Computed properties of Hf5C3P2 (R-3m)

This crystal was modelled from Ti5C3P2 (R-3m; itself a constructed crystal) by replacing Ti by Hf.

Our DFT code relaxed the cell in r2SCAN, with our DFT code's soft PAW datasets, plane waves to 500 eV, Gaussian smearing of 0.1 eV. A copy was also relaxed with PBEsol (our DFT code) and the machine-learned potential PET-OMAD-S.

Computing times, on virtual CPUs of a shared AMD EPYC server
Method | k-points | One run
r2SCAN (our DFT code) | 12×12×12 | 4.1 min on 2 CPUs
r2SCAN (VASP) | 12×12×12 | not given
PBEsol (our DFT code) | 12×12×12 | 2.5 min on 1 CPU
HSE06 (our DFT code) | 11×11×11 | 99 s on 16 CPUs
PET-OMAD-S | n/a | under 1 s on 1 CPU
One run is the wall time to compute the 10-atom cell from scratch, at fixed geometry with those k-points, plus any analysis of its bands, orbitals and charges, which differs between methods.

The formation energy's elemental references include diamond-cubic C and orthorhombic P. The density of states is a broadened average over interpolated bands, and can be 20% or more from the value at the Fermi level itself.

The crystal is trigonal (R-3m). Its primitive cell in JSON:
{"lattice_angstrom": [[3.3936, 0.0, 0.0], [-1.6968, -2.9389, 0.0], [0.0, 1.9593, -14.6417]], "species": ["C", "C", "C", "P", "P", "Hf", "Hf", "Hf", "Hf", "Hf"], "fractional": [[0.5, 0.0, 0.5], [0.6358, 0.2715, 0.9073], [0.3642, 0.7285, 0.0927], [0.9017, 0.8034, 0.7051], [0.0983, 0.1966, 0.2949], [0.0, 0.0, 0.0], [0.8047, 0.6093, 0.414], [0.1953, 0.3907, 0.586], [0.7246, 0.4492, 0.1738], [0.2754, 0.5508, 0.8262]]}

Method | Formation energy (eV/atom) | Volume per atom (Å³) | Bulk modulus (GPa) | Density of states at E_F (states/eV per atom)
r2SCAN | −1.248 | 14.60 | n/a | 0.28
PBEsol | −1.151 | 14.27 | n/a | 0.33
PET-OMAD-S | −1.186 | 14.26 | 193 | n/a

It has no band gap in r2SCAN, and the states at the Fermi level are mainly Hf d. It has none in HSE06 either.

At 0 K, PET-OMAD-S finds no imaginary vibration in a supercell of 40 atoms.